Relaxed structures: Fm-3m NaCl(100) on P4/nmm LaCuOS(102)

3 cells of NaCl(100) on 1 of LaCuOS(102), with [011] along [010]; the film is strained by +1.0% and −1.5% in the plane and +0.3% along its normal. The learned potential PET-MAD placed the film on the substrate, for up to three pairs of terminations. DFT then relaxed up to 6 Å on each side of the interface, with the rest of the substrate held and the rest of the film rigid, and the same atoms of each slab alone.

The interface (21 Cl, 14 Cu, 14 La, 21 Na, 14 O and 14 S atoms), relaxed in r2SCAN+rVV10:
98
Lattice="3.9645 0 0 0 11.5979 0 0 0 51.2" pbc="T T F"
O 0 1.165 6.617
Cu 0.004 7.125 7.197
S 0.002 9.42 7.216
La 3.963 3.402 7.3
La 1.979 0.236 7.402
S 1.986 5.981 7.476
O 1.982 2.492 8.083
Cu 1.983 8.502 8.2
O 0 3.828 9.545
Cu 0.002 9.699 9.563
S 0.006 0.429 10.064
La 3.962 6.136 10.141
La 1.981 2.91 10.442
S 1.986 8.666 10.538
O 1.982 5.188 10.99
Cu 1.984 11.006 10.966
Cu 0 0.756 12.434
O 0 6.555 12.434
S 0 3.095 12.959
La 0 8.835 13.015
La 1.982 5.631 13.299
S 1.982 11.371 13.355
Cu 1.982 2.112 13.88
O 1.982 7.911 13.88
Cu 0 3.467 15.327
O 0 9.266 15.327
S 0 5.806 15.852
La 0 11.545 15.908
S 1.982 2.483 16.248
La 1.982 8.342 16.192
Cu 1.982 4.822 16.773
O 1.982 10.621 16.773
O 0 0.378 18.22
Cu 0 6.177 18.22
S 0 8.516 18.745
La 0 2.657 18.801
S 1.982 5.194 19.142
La 1.982 11.052 19.086
O 1.982 1.733 19.667
Cu 1.982 7.532 19.667
O 0 3.115 21.112
Cu 3.963 8.865 21.151
S 3.963 11.213 21.596
La 3.964 5.396 21.694
La 1.982 2.166 21.955
S 1.981 7.866 22.071
O 1.982 4.464 22.579
Cu 1.981 10.182 22.555
Cu 0.003 11.416 23.941
O 3.962 5.815 24.063
S 0.006 2.276 24.606
La 1.98 4.867 24.846
La 3.961 8.048 24.783
Cu 1.989 1.184 24.931
S 1.982 10.479 24.917
O 1.978 7.103 25.593
Cl 3.951 4.73 27.556
Na 1.965 10.614 27.758
Na 1.96 2.657 27.917
Na 1.971 6.847 27.852
Cl 3.953 8.693 27.872
Cl 3.944 0.868 28.019
Na 3.947 4.768 30.61
Cl 1.965 6.681 30.606
Na 3.947 8.66 30.641
Na 3.946 0.872 30.684
Cl 1.964 2.873 30.653
Cl 1.964 10.547 30.678
Cl 3.946 0.901 33.434
Na 1.964 2.834 33.434
Cl 3.946 4.767 33.434
Na 1.964 6.7 33.434
Cl 3.946 8.633 33.434
Na 1.964 10.566 33.434
Na 3.946 0.901 36.219
Cl 1.964 2.834 36.219
Na 3.946 4.767 36.219
Cl 1.964 6.7 36.219
Na 3.946 8.633 36.219
Cl 1.964 10.566 36.219
Cl 3.946 0.901 39.004
Na 1.964 2.834 39.004
Cl 3.946 4.767 39.004
Na 1.964 6.7 39.004
Cl 3.946 8.633 39.004
Na 1.964 10.566 39.004
Na 3.957 0.906 41.806
Cl 1.967 2.834 41.775
Na 3.957 4.772 41.806
Cl 1.967 6.7 41.775
Na 3.957 8.638 41.806
Cl 1.967 10.566 41.775
Na 1.967 2.834 44.518
Na 1.967 6.699 44.518
Na 1.967 10.566 44.518
Cl 3.949 0.899 44.625
Cl 3.949 4.765 44.625
Cl 3.949 8.631 44.625

The strained slab of Fm-3m NaCl(100) alone (21 Cl and 21 Na atoms), relaxed in r2SCAN+rVV10:
42
Lattice="3.9645 0 0 0 11.5979 0 0 0 30.24" pbc="T T F"
Cl 3.946 0.904 6.72
Cl 3.941 4.771 6.717
Cl 3.939 8.634 6.72
Na 1.959 2.839 6.83
Na 1.963 6.702 6.82
Na 1.958 10.573 6.825
Na 3.939 0.898 9.523
Na 3.937 4.766 9.526
Na 3.938 8.621 9.527
Cl 1.961 2.834 9.56
Cl 1.957 6.693 9.561
Cl 1.96 10.561 9.562
Cl 3.942 0.9 12.332
Na 1.96 2.833 12.332
Cl 3.942 4.766 12.332
Na 1.96 6.699 12.332
Cl 3.942 8.632 12.332
Na 1.96 10.565 12.332
Na 3.942 0.9 15.117
Cl 1.96 2.833 15.117
Na 3.942 4.766 15.117
Cl 1.96 6.699 15.117
Na 3.942 8.632 15.117
Cl 1.96 10.565 15.117
Cl 3.942 0.9 17.903
Na 1.96 2.833 17.903
Cl 3.942 4.766 17.903
Na 1.96 6.699 17.903
Cl 3.942 8.632 17.903
Na 1.96 10.565 17.903
Na 3.953 0.905 20.705
Cl 1.963 2.833 20.674
Na 3.953 4.771 20.705
Cl 1.963 6.699 20.674
Na 3.953 8.637 20.705
Cl 1.963 10.565 20.674
Na 1.963 2.833 23.417
Na 1.963 6.698 23.417
Na 1.963 10.565 23.417
Cl 3.945 0.898 23.524
Cl 3.945 4.764 23.524
Cl 3.945 8.63 23.524
